Relaxed structures from a DFT study of self-trapped holes (a peroxide at charge +2) in amorphous InGaZnO4 of low density (4.75 g/cm³)

They can include metastable forms and reference structures, such as a clean host or a free molecule. Learned potentials proposed many of the starting structures, and made any amorphous part.

A periodic cell (24 Ga, 24 In, 96 O and 24 Zn atoms, charge +2), relaxed in r2SCAN:
168
Lattice="13.9141 0 0 0 13.9141 0 0 0 13.9141" pbc="T T T"
In 11.063 0.299 0.016
Zn 7.735 13.75 0.127
O 11.972 2.132 0.152
O 11.012 8.679 0.18
O 6.332 9.097 0.21
In 11.065 10.804 0.239
Zn 4.8 1.419 0.341
O 3.655 5.912 0.309
Zn 2.269 9.835 0.267
O 6.814 1.549 0.521
In 7.255 7.186 0.548
O 6.639 12.274 0.54
O 4.052 13.568 0.547
In 13.253 8.436 0.791
O 1.415 8.262 0.898
O 0.335 5.605 0.964
O 12.962 10.525 1.073
O 9.239 11.367 1.071
Zn 9.378 4.821 1.313
Zn 2.137 6.5 1.421
O 11.308 4.334 1.468
O 4.833 3.165 1.559
Ga 5.178 12.611 1.61
O 8.928 6.626 1.697
Zn 10.353 7.872 1.906
Zn 5.417 9.09 1.923
O 2.104 10.949 2.037
O 11.086 0.32 2.105
Zn 6.672 2.695 2.085
Zn 12.756 5.49 2.162
O 12.212 7.435 2.313
In 11.594 2.386 2.371
O 6.233 7.329 2.429
O 8.027 4.125 2.515
O 4.965 10.982 2.671
In 0.178 11.281 2.654
Ga 9.257 10.993 2.861
Zn 4.051 4.105 3.018
O 3.868 8.585 2.993
O 9.453 9.186 3.032
O 2.884 5.713 3.085
Zn 7.484 5.964 3.183
O 5.634 13.442 3.237
Ga 3.214 10.252 3.321
O 13.351 2.485 3.442
O 13.484 13.078 3.424
Ga 11.604 13.199 3.528
O 10.884 11.527 3.658
O 7.068 2.012 3.876
O 10.165 2.605 3.935
In 4.703 6.952 3.978
O 7.897 11.486 4
Ga 6.101 11.811 3.986
Ga 8.448 3.238 4.096
O 5.658 5.083 4.147
O 12.485 5.304 4.064
O 13.538 9.93 4.136
Zn 12.593 7.242 4.277
O 3.909 2.852 4.541
O 0.696 7.317 4.525
Ga 1.844 5.888 4.649
In 5.35 1.279 4.685
O 8.499 6.63 4.664
In 13.68 0.888 4.818
Ga 13.261 3.856 4.789
In 9.343 8.414 4.923
O 2.375 10.192 4.961
Zn 11.908 10.531 5.028
O 11.72 0.207 5.107
Ga 0.898 9.042 5.109
O 1.101 4.308 5.165
O 11.394 8.359 5.371
O 5.442 11.11 5.56
O 8.282 4.123 5.67
O 3.403 6.152 5.652
O 1.484 1.125 5.813
In 10.776 1.92 5.825
Zn 2.234 2.881 5.789
O 4.381 13.794 5.79
In 4.742 4.337 5.937
O 5.815 7.465 5.854
Zn 8.388 11.472 5.935
O 12.651 2.69 6.069
In 7.431 6.052 6.298
O 8.178 9.5 6.268
In 6.034 9.382 6.67
O 9.858 12.308 6.742
Ga 5.398 12.623 6.718
Zn 2.758 0.26 6.849
O 5.766 2.118 6.77
O 9.122 1.513 6.903
O 12.359 10.639 6.867
O 7.168 12.782 6.887
O 1.018 8.889 6.961
Zn 4.07 7.158 7.14
In 7.584 2.952 7.191
Zn 11.86 8.744 7.191
In 2.56 10.322 7.182
O 3.359 3.492 7.281
O 4.108 9.073 7.401
O 6.138 4.849 7.457
O 2.803 12.333 7.454
O 8.636 6.769 7.893
In 8.773 13.664 7.943
O 4.147 12.112 8.063
Ga 4.473 2.336 8.155
Zn 8.501 8.723 8.217
In 11.05 11.453 8.215
O 10.29 9.317 8.449
O 3.538 0.847 8.595
O 6.783 9.516 8.661
O 8.648 3.72 8.758
Ga 0.589 8.901 8.783
O 4.145 6.634 8.942
O 12.781 8.321 8.872
O 1.448 10.532 9.115
Ga 8.683 5.517 9.229
O 10.047 12.859 9.427
O 7.83 0.73 9.578
O 5.32 3.031 9.654
In 5.333 5.18 9.669
O 6.037 12.241 9.751
Ga 11.439 9.059 9.923
In 4.191 13.348 9.92
O 1.571 7.963 10.018
Zn 3.621 8.106 9.963
Ga 5.872 10.407 9.966
Zn 8.201 2.511 10.103
O 4.068 9.986 10.225
O 7.191 5.782 10.3
O 11.636 10.82 10.286
O 9.793 5.236 10.688
Ga 2.38 10.685 10.716
Ga 7.088 13.417 10.739
O 10.921 7.858 11.163
O 5.543 0.452 11.271
In 10.143 11.987 11.276
O 2.942 12.395 11.264
Ga 5.547 2.318 11.36
Zn 11.351 6.01 11.351
O 7.302 3.015 11.712
O 4.561 5.12 11.658
O 6.371 10.104 11.725
Ga 1.057 8.097 11.787
O 4.007 7.991 12.011
O 8.137 12.545 11.952
In 8.14 5.25 12.085
O 1.598 6.294 12.183
O 1.582 9.828 12.178
Ga 3.429 6.307 12.443
O 9.509 10.215 12.447
O 12.414 4.938 12.525
Ga 9.923 8.407 12.596
O 13.384 7.641 12.693
Ga 4.99 9.364 12.696
O 4.461 2.572 12.771
O 8.543 7.271 12.791
O 11.358 12.473 12.934
Zn 3.639 12.41 13.025
Ga 0.037 5.868 13.12
In 7.639 10.84 13.288
O 9.202 0.814 13.379
Zn 8.236 2.457 13.361
O 9.521 4.005 13.374
Ga 11.391 3.785 13.564
O 3.971 10.587 13.638
In 4.972 4.372 13.705
O 6.86 5.248 13.764

A periodic cell (24 Ga, 24 In, 96 O and 24 Zn atoms, charge +2), relaxed in HSE06:
168
Lattice="13.9141 0 0 0 13.9141 0 0 0 13.9141" pbc="T T T"
In 11.081 0.297 0.013
O 11.973 2.126 0.136
O 11.005 8.7 0.18
O 6.329 9.084 0.2
In 11.064 10.814 0.236
Zn 7.752 13.756 0.24
Zn 4.803 1.429 0.349
O 3.622 5.886 0.294
Zn 2.251 9.825 0.265
O 6.821 1.553 0.548
In 7.252 7.18 0.536
O 4.071 13.56 0.541
O 6.657 12.256 0.553
In 13.242 8.444 0.794
O 0.32 5.577 0.946
O 1.392 8.255 0.903
O 12.953 10.527 1.083
O 9.274 11.398 1.093
Zn 9.381 4.822 1.307
Zn 2.11 6.473 1.415
O 11.306 4.309 1.461
O 4.828 3.184 1.55
Ga 5.184 12.603 1.612
O 8.927 6.631 1.681
Zn 10.345 7.892 1.904
Zn 5.44 9.088 1.931
O 2.099 10.936 2.05
O 11.123 0.325 2.097
Zn 6.662 2.723 2.093
Zn 12.741 5.489 2.152
O 12.209 7.434 2.304
In 11.607 2.381 2.369
O 6.237 7.316 2.416
O 8.037 4.13 2.522
O 4.971 10.985 2.68
In 0.18 11.281 2.651
Ga 9.279 11.009 2.874
Zn 4.038 4.106 3.023
O 3.897 8.59 3.015
O 2.872 5.72 3.093
O 9.462 9.202 3.051
Zn 7.503 5.978 3.18
O 5.644 13.441 3.23
Ga 3.22 10.246 3.324
O 13.502 13.077 3.415
O 13.348 2.483 3.452
Ga 11.625 13.205 3.524
O 10.896 11.545 3.682
O 7.062 2.019 3.88
O 10.169 2.585 3.931
In 4.71 6.95 3.981
O 7.914 11.507 4.002
Ga 6.119 11.819 3.982
Ga 8.457 3.228 4.09
O 5.64 5.088 4.149
O 12.488 5.298 4.059
O 13.552 9.949 4.142
Zn 12.586 7.233 4.279
O 3.92 2.851 4.548
O 0.691 7.319 4.55
In 5.357 1.29 4.698
Ga 1.846 5.896 4.659
O 8.493 6.646 4.677
In 13.699 0.887 4.804
Ga 13.263 3.861 4.796
In 9.338 8.422 4.927
O 2.378 10.186 4.96
Zn 11.925 10.537 5.044
O 11.75 0.221 5.095
Ga 0.9 9.046 5.109
O 1.1 4.316 5.166
O 11.381 8.357 5.375
O 5.494 11.127 5.569
O 8.28 4.123 5.655
O 3.407 6.155 5.653
O 1.485 1.118 5.81
In 10.794 1.917 5.817
Zn 2.228 2.884 5.796
O 5.823 7.472 5.848
O 4.41 13.798 5.791
In 4.735 4.346 5.934
Zn 8.382 11.486 5.951
O 12.646 2.706 6.072
In 7.426 6.049 6.295
O 8.177 9.501 6.264
In 6.037 9.383 6.662
Ga 5.427 12.634 6.726
Zn 2.765 0.241 6.84
O 5.783 2.113 6.784
O 9.866 12.296 6.77
O 9.153 1.522 6.907
O 12.355 10.635 6.89
O 7.189 12.804 6.923
O 1.011 8.902 6.961
Zn 4.082 7.165 7.142
In 7.598 2.948 7.165
Zn 11.832 8.746 7.201
In 2.553 10.311 7.182
O 3.371 3.486 7.273
O 6.131 4.852 7.433
O 4.109 9.084 7.363
O 2.851 12.307 7.435
O 8.607 6.761 7.9
In 8.818 13.675 7.949
O 4.157 12.13 8.05
Ga 4.479 2.336 8.152
Zn 8.489 8.722 8.216
In 11.067 11.459 8.233
O 10.277 9.32 8.463
O 3.546 0.845 8.588
O 8.624 3.714 8.745
O 6.768 9.526 8.652
Ga 0.573 8.91 8.778
O 4.153 6.638 8.945
O 12.77 8.324 8.879
O 1.442 10.533 9.108
Ga 8.653 5.502 9.224
O 10.114 12.892 9.432
O 7.859 0.709 9.578
O 5.296 3.045 9.658
In 5.312 5.18 9.682
O 6.009 12.235 9.768
Ga 11.425 9.052 9.927
In 4.182 13.353 9.918
O 1.544 7.972 10.018
Zn 3.594 8.09 9.982
Ga 5.849 10.403 9.96
Zn 8.229 2.492 10.095
O 4.048 9.976 10.211
O 7.172 5.755 10.306
O 11.618 10.808 10.295
O 9.769 5.228 10.677
Ga 2.37 10.686 10.709
Ga 7.083 13.41 10.722
O 5.546 0.46 11.238
O 10.919 7.857 11.175
Ga 5.556 2.317 11.348
Zn 11.336 5.997 11.318
In 10.154 11.999 11.271
O 2.938 12.395 11.253
O 7.314 2.994 11.699
O 4.526 5.119 11.653
O 6.347 10.099 11.721
Ga 1.032 8.1 11.786
O 8.148 12.522 11.904
O 3.993 7.982 12.023
In 8.136 5.249 12.083
O 1.572 6.297 12.171
O 1.566 9.828 12.167
Ga 3.399 6.301 12.44
O 12.399 4.934 12.514
O 9.497 10.22 12.458
Ga 9.917 8.413 12.601
O 13.377 7.643 12.711
Ga 4.984 9.352 12.703
O 4.485 2.573 12.768
O 8.55 7.262 12.793
O 11.359 12.476 12.931
Zn 3.617 12.4 13.028
Ga 0.019 5.864 13.111
In 7.628 10.861 13.244
Zn 8.24 2.427 13.343
O 9.207 0.785 13.427
O 9.518 3.996 13.37
Ga 11.387 3.776 13.556
O 3.955 10.575 13.629
In 4.957 4.377 13.692
O 6.836 5.261 13.735

A periodic cell (24 Ga, 24 In, 96 O and 24 Zn atoms), relaxed in r2SCAN:
168
Lattice="13.9141 0 0 0 13.9141 0 0 0 13.9141" pbc="T T T"
O 12.034 2.19 0.131
O 5.381 8.143 0.095
Zn 7.82 13.761 0.052
O 3.478 5.67 0.252
O 11.035 8.936 0.268
Zn 2.216 9.926 0.348
Zn 4.864 1.484 0.39
O 6.606 12.382 0.509
O 6.888 1.57 0.564
In 7.271 7.368 0.591
O 4.058 13.655 0.588
In 13.326 8.502 0.725
In 11.22 11.027 0.843
O 1.493 8.23 0.857
O 0.36 5.578 0.956
O 13.243 10.586 0.998
O 9.253 11.573 1.071
O 7.362 9.599 1.189
Zn 9.371 4.893 1.287
Zn 2.16 6.469 1.439
O 11.327 4.371 1.495
O 4.932 3.214 1.608
Ga 5.206 12.699 1.639
O 8.989 6.698 1.733
Zn 5.412 9.037 1.837
Zn 10.433 7.917 1.908
O 11.238 0.383 2.079
Zn 6.755 2.706 2.134
O 2.104 10.929 2.13
Zn 12.792 5.534 2.161
O 12.309 7.494 2.288
In 11.675 2.436 2.375
Ga 8.496 10.511 2.373
O 8.106 4.15 2.566
O 6.298 7.282 2.566
O 4.911 11.066 2.645
In 0.181 11.313 2.761
Zn 4.121 4.113 3.075
O 2.929 5.714 3.125
O 3.964 8.639 3.146
O 9.699 9.319 3.09
Zn 7.608 6.012 3.192
O 11.602 11.459 3.181
O 5.689 13.472 3.295
Ga 3.272 10.299 3.385
Ga 11.852 13.236 3.439
O 13.762 13.253 3.416
O 13.421 2.523 3.474
O 7.123 2.045 3.946
O 7.766 11.275 3.913
O 10.229 2.594 3.954
In 4.79 6.956 4.027
Ga 6.016 11.783 4.009
Ga 8.522 3.259 4.136
O 12.619 5.371 4.082
O 5.7 5.053 4.25
O 13.689 9.848 4.189
Zn 12.75 7.342 4.254
O 3.936 2.833 4.594
In 5.398 1.274 4.731
Ga 1.909 5.867 4.702
O 8.581 6.669 4.716
O 0.82 7.344 4.685
Ga 13.311 3.882 4.816
In 13.787 0.927 4.869
In 9.402 8.473 4.931
Zn 11.971 10.498 4.881
O 11.817 0.151 5.078
O 2.489 10.331 5.074
O 1.165 4.277 5.234
Ga 1.077 9.093 5.21
O 11.457 8.372 5.358
O 5.38 11.033 5.579
O 8.38 4.134 5.72
O 3.46 6.142 5.707
O 4.349 13.763 5.742
In 10.815 1.819 5.81
Zn 8.36 11.473 5.814
Zn 2.285 2.818 5.869
O 5.87 7.456 5.949
O 1.518 1.058 6.033
In 4.766 4.339 5.996
O 12.676 2.673 6.066
In 7.487 6.045 6.317
O 8.216 9.514 6.314
In 6.094 9.377 6.75
O 9.768 12.355 6.688
Ga 5.279 12.54 6.727
O 5.828 2.057 6.834
O 12.221 10.722 6.762
O 7.066 12.727 6.843
O 9.154 1.482 6.921
Zn 2.858 0.127 6.966
O 1.152 9.098 7.046
In 7.641 2.953 7.217
Zn 4.13 7.175 7.166
Zn 11.874 8.824 7.174
O 3.413 3.476 7.34
In 2.746 10.5 7.305
O 6.212 4.815 7.498
O 4.17 9.079 7.512
O 3.778 12.244 7.833
O 8.68 6.758 7.926
In 8.645 13.631 7.93
Ga 4.531 2.318 8.204
In 10.925 11.461 8.188
Zn 8.529 8.7 8.287
O 10.306 9.323 8.484
O 3.555 0.853 8.654
O 8.71 3.707 8.805
O 12.818 8.488 8.849
Ga 0.61 9.112 8.814
O 6.818 9.475 8.771
O 4.177 6.609 8.959
O 1.517 10.743 9.14
Ga 8.746 5.51 9.265
O 7.742 0.745 9.545
O 9.806 12.719 9.462
O 5.339 3.045 9.699
In 5.402 5.19 9.7
O 6.036 12.163 9.786
In 4.192 13.232 9.847
Zn 3.547 8.116 9.872
O 1.547 8.098 9.99
Ga 11.486 9.156 9.959
Zn 8.185 2.504 10.132
Ga 5.902 10.329 10.113
O 11.668 10.936 10.24
O 7.258 5.796 10.334
O 4.06 9.981 10.281
O 9.862 5.333 10.723
Ga 7.065 13.416 10.746
Ga 2.376 10.742 10.808
O 5.499 0.432 11.238
O 11.024 8.004 11.264
O 2.971 12.446 11.3
Ga 5.561 2.291 11.392
Zn 11.389 6.156 11.42
In 10.147 11.952 11.381
O 7.309 2.996 11.732
O 4.688 5.217 11.694
Ga 1.267 8.1 11.837
O 6.243 9.965 11.905
O 1.532 6.136 12.02
O 3.461 7.983 11.955
O 8.09 12.628 12.022
In 8.214 5.377 12.145
O 1.487 9.928 12.206
O 9.293 10.215 12.23
Ga 3.34 6.188 12.421
O 12.407 4.998 12.545
O 13.505 7.662 12.7
Ga 9.976 8.592 12.676
Ga 4.711 9.202 12.695
O 4.532 2.64 12.82
O 8.67 7.345 12.887
Ga 0.074 5.868 13.11
O 11.342 12.425 13.086
Zn 3.708 12.463 13.061
O 9.273 0.895 13.33
In 7.601 10.855 13.33
Zn 8.258 2.511 13.383
O 9.554 4.051 13.381
Ga 11.413 3.836 13.58
O 3.903 10.618 13.6
In 5.1 4.45 13.746
O 6.994 5.291 13.85
In 11.119 0.353 13.9

A periodic cell (24 Ga, 24 In, 96 O and 24 Zn atoms, charge +1, net moment 1 μB), relaxed in r2SCAN:
168
Lattice="13.9141 0 0 0 13.9141 0 0 0 13.9141" pbc="T T T"
In 11.079 0.319 0.023
Zn 7.763 13.753 0.086
O 11.989 2.152 0.167
O 11.028 8.673 0.189
O 6.356 9.091 0.193
O 3.62 5.871 0.286
Zn 2.31 9.865 0.266
In 11.089 10.801 0.257
Zn 4.812 1.42 0.354
O 6.825 1.545 0.533
In 7.273 7.185 0.538
O 6.67 12.285 0.555
O 4.081 13.571 0.564
In 13.29 8.448 0.807
O 0.322 5.642 0.95
O 1.452 8.275 0.89
O 12.982 10.531 1.1
O 9.258 11.334 1.088
Zn 9.365 4.808 1.325
Zn 2.15 6.512 1.424
O 11.304 4.343 1.489
O 4.827 3.173 1.555
Ga 5.211 12.614 1.623
O 8.942 6.623 1.695
Zn 10.375 7.866 1.92
Zn 5.431 9.078 1.889
O 2.134 10.962 2.014
O 11.085 0.329 2.111
Zn 6.645 2.665 2.115
Zn 12.76 5.506 2.173
O 12.243 7.458 2.333
In 11.593 2.392 2.398
O 6.241 7.31 2.413
O 8.01 4.111 2.523
O 5.003 10.971 2.653
In 0.22 11.288 2.678
O 3.877 8.571 2.939
Ga 9.288 10.975 2.882
Zn 4.06 4.104 3.034
O 2.875 5.717 3.094
O 9.49 9.17 3.066
Zn 7.488 5.964 3.183
Ga 3.26 10.257 3.29
O 5.645 13.43 3.261
O 13.499 13.095 3.399
O 13.338 2.478 3.482
Ga 11.625 13.204 3.525
O 10.919 11.525 3.656
O 7.009 2.013 3.915
O 10.138 2.591 3.943
In 4.702 6.965 3.978
O 7.921 11.482 3.995
Ga 6.123 11.795 3.996
Ga 8.415 3.215 4.108
O 12.541 5.334 4.077
O 5.648 5.095 4.161
O 13.601 9.953 4.178
Zn 12.668 7.287 4.295
O 3.921 2.856 4.559
O 0.743 7.384 4.604
In 5.301 1.221 4.75
Ga 1.832 5.905 4.66
O 8.501 6.625 4.668
Ga 13.261 3.857 4.816
In 13.71 0.857 4.855
O 2.492 10.226 4.938
In 9.372 8.396 4.959
Zn 11.952 10.545 5.038
O 11.735 0.212 5.106
O 1.101 4.323 5.188
Ga 1.001 9.129 5.178
O 11.425 8.355 5.395
O 5.478 11.049 5.54
O 8.255 4.109 5.677
O 3.392 6.153 5.665
O 1.519 1.149 5.797
In 10.765 1.911 5.835
Zn 2.234 2.881 5.809
O 5.798 7.458 5.848
O 4.293 13.688 5.784
Zn 8.345 11.456 5.944
In 4.711 4.351 5.952
O 12.614 2.726 6.105
In 7.401 6.039 6.283
O 8.178 9.479 6.281
In 6.003 9.351 6.704
O 1.512 12.326 6.699
O 5.74 2.031 6.8
O 9.815 12.302 6.752
Ga 5.335 12.533 6.752
O 7.116 12.817 6.814
O 9.099 1.494 6.9
O 12.331 10.658 6.885
Zn 2.636 13.898 6.852
O 1.152 9.047 7.004
Zn 3.947 7.22 7.145
In 7.544 2.922 7.185
Zn 11.909 8.759 7.207
In 2.685 10.623 7.23
O 3.352 3.491 7.305
O 4.062 9.103 7.435
O 6.132 4.81 7.457
O 8.618 6.748 7.876
In 8.699 13.644 7.938
O 4.162 11.95 8.022
Ga 4.397 2.242 8.134
Zn 8.524 8.703 8.208
In 11.003 11.444 8.222
O 3.464 0.733 8.523
O 10.316 9.283 8.467
O 8.631 3.701 8.739
O 6.798 9.454 8.673
Ga 0.667 9.072 8.775
O 4.131 6.633 8.932
O 12.87 8.421 8.887
Ga 8.644 5.495 9.206
O 1.528 10.699 9.163
O 9.957 12.807 9.44
O 7.841 0.737 9.602
O 5.242 2.974 9.635
In 5.283 5.13 9.637
O 6.18 12.218 9.753
In 4.25 13.196 9.765
Zn 3.664 8.133 9.948
Ga 11.486 9.073 9.935
O 1.618 8.105 10.025
Ga 5.94 10.406 9.964
Zn 8.192 2.521 10.108
O 7.149 5.736 10.279
O 11.634 10.839 10.298
O 4.148 9.987 10.355
O 9.763 5.233 10.667
Ga 2.436 10.716 10.771
Ga 7.114 13.428 10.78
O 5.514 0.403 11.226
O 10.95 7.861 11.163
Ga 5.513 2.261 11.332
Zn 11.313 6 11.345
In 10.139 11.985 11.301
O 3.02 12.422 11.257
O 4.528 5.092 11.636
O 7.267 2.995 11.708
O 6.456 10.078 11.72
Ga 1.079 8.142 11.788
O 4.021 7.969 12.02
O 8.153 12.583 12.033
In 8.117 5.249 12.067
O 1.581 6.315 12.139
O 1.604 9.867 12.216
Ga 3.414 6.294 12.424
O 12.398 4.966 12.534
O 9.529 10.215 12.46
Ga 9.947 8.406 12.598
Ga 5.004 9.383 12.626
O 13.404 7.691 12.695
O 4.463 2.545 12.768
O 8.572 7.258 12.781
Zn 3.734 12.452 12.997
O 11.363 12.481 12.954
Ga 0.029 5.909 13.104
In 7.656 10.825 13.324
O 9.229 0.861 13.381
Zn 8.217 2.477 13.365
O 9.518 4.019 13.373
Ga 11.389 3.801 13.584
O 4.021 10.606 13.607
In 4.965 4.357 13.681
O 6.847 5.254 13.745

A periodic cell (24 Ga, 24 In, 96 O and 24 Zn atoms, charge +1, net moment 1 μB), relaxed in HSE06:
168
Lattice="13.9141 0 0 0 13.9141 0 0 0 13.9141" pbc="T T T"
In 11.096 0.319 0.02
O 11.995 2.146 0.151
O 11.02 8.698 0.184
O 6.358 9.08 0.187
Zn 7.772 13.751 0.15
O 3.595 5.845 0.275
Zn 2.29 9.847 0.267
In 11.087 10.813 0.253
Zn 4.81 1.429 0.357
O 6.829 1.544 0.545
In 7.274 7.178 0.531
O 6.68 12.264 0.555
O 4.098 13.563 0.56
In 13.278 8.455 0.805
O 0.314 5.601 0.935
O 1.427 8.26 0.898
O 12.973 10.531 1.106
O 9.287 11.356 1.106
Zn 9.373 4.809 1.321
Zn 2.125 6.48 1.42
O 4.827 3.188 1.548
O 11.306 4.318 1.482
Ga 5.221 12.611 1.625
O 8.945 6.627 1.68
Zn 10.369 7.887 1.915
Zn 5.459 9.081 1.905
O 2.129 10.945 2.024
O 11.124 0.337 2.102
Zn 6.643 2.681 2.115
Zn 12.751 5.503 2.165
O 12.241 7.456 2.318
In 11.608 2.389 2.4
O 6.251 7.304 2.403
O 8.022 4.113 2.527
O 5.01 10.976 2.66
In 0.223 11.282 2.673
Ga 9.308 10.993 2.894
Zn 4.052 4.106 3.038
O 3.907 8.577 2.961
O 2.863 5.722 3.104
O 9.503 9.188 3.081
Zn 7.505 5.973 3.184
Ga 3.265 10.252 3.295
O 5.659 13.431 3.252
O 13.518 13.092 3.384
O 13.334 2.484 3.5
Ga 11.645 13.214 3.521
O 10.93 11.548 3.68
O 7.009 2.016 3.914
O 10.144 2.571 3.937
In 4.71 6.967 3.982
O 7.936 11.499 3.999
Ga 6.139 11.807 3.993
Ga 8.427 3.204 4.1
O 12.546 5.335 4.071
O 5.631 5.102 4.159
O 13.616 9.972 4.185
Zn 12.665 7.283 4.294
O 3.933 2.861 4.571
O 0.741 7.391 4.627
Ga 1.835 5.918 4.672
O 8.5 6.638 4.68
In 13.743 0.85 4.818
In 5.312 1.239 4.761
Ga 13.259 3.871 4.836
O 2.496 10.229 4.936
In 9.37 8.402 4.957
O 11.775 0.237 5.091
Zn 11.972 10.554 5.053
O 1.098 4.338 5.197
Ga 1.01 9.138 5.183
O 11.414 8.353 5.397
O 5.526 11.068 5.548
O 8.256 4.109 5.66
O 3.398 6.163 5.666
O 1.517 1.157 5.791
In 10.785 1.915 5.83
Zn 2.229 2.894 5.822
O 5.813 7.463 5.84
O 4.327 13.698 5.777
In 4.707 4.369 5.95
Zn 8.336 11.466 5.962
O 12.587 2.777 6.129
In 7.403 6.04 6.282
O 8.181 9.476 6.277
In 6.01 9.352 6.691
O 1.509 12.32 6.684
O 5.761 2.03 6.813
O 9.82 12.29 6.778
Ga 5.35 12.542 6.761
Zn 2.656 13.91 6.838
O 9.126 1.501 6.898
O 12.323 10.654 6.907
O 7.128 12.817 6.87
O 1.156 9.058 7.009
Zn 3.955 7.233 7.15
In 7.56 2.923 7.16
Zn 11.879 8.76 7.215
In 2.681 10.623 7.247
O 3.369 3.494 7.301
O 6.134 4.814 7.433
O 4.07 9.121 7.386
O 8.599 6.736 7.885
In 8.739 13.656 7.939
O 4.133 11.985 8.001
Ga 4.412 2.252 8.134
Zn 8.513 8.698 8.207
In 11.017 11.451 8.239
O 3.476 0.746 8.523
O 10.302 9.287 8.48
O 8.612 3.69 8.732
O 6.785 9.465 8.662
Ga 0.654 9.066 8.771
O 4.141 6.635 8.934
O 12.858 8.421 8.891
Ga 8.623 5.478 9.204
O 1.516 10.685 9.167
O 10.02 12.845 9.444
O 7.857 0.709 9.598
O 5.23 2.993 9.64
In 5.272 5.134 9.648
O 6.126 12.202 9.774
In 4.222 13.202 9.764
Ga 11.474 9.068 9.936
O 1.587 8.09 10.026
Zn 3.63 8.105 9.976
Ga 5.908 10.388 9.959
Zn 8.209 2.493 10.099
O 7.139 5.712 10.286
O 4.119 9.967 10.328
O 11.613 10.829 10.308
O 9.746 5.228 10.661
Ga 2.424 10.707 10.771
Ga 7.093 13.415 10.76
O 5.509 0.413 11.194
O 10.95 7.861 11.173
Ga 5.518 2.263 11.323
Zn 11.308 5.989 11.316
In 10.142 11.999 11.296
O 3.01 12.413 11.253
O 4.503 5.092 11.632
O 7.278 2.975 11.695
O 6.426 10.065 11.716
Ga 1.053 8.134 11.786
O 4.011 7.957 12.035
O 8.15 12.567 11.994
In 8.118 5.249 12.066
O 1.561 6.31 12.134
O 1.587 9.853 12.209
Ga 3.389 6.283 12.424
O 12.388 4.956 12.522
O 9.512 10.22 12.463
Ga 9.941 8.414 12.598
Ga 5 9.362 12.647
O 13.397 7.679 12.712
O 4.482 2.551 12.765
O 8.577 7.253 12.784
Zn 3.708 12.436 13.005
O 11.358 12.485 12.952
Ga 0.017 5.894 13.1
Zn 8.224 2.449 13.345
In 7.642 10.836 13.283
O 9.237 0.833 13.414
O 9.518 4.01 13.372
Ga 11.387 3.79 13.575
O 4.002 10.587 13.599
In 4.955 4.361 13.672
O 6.828 5.268 13.717
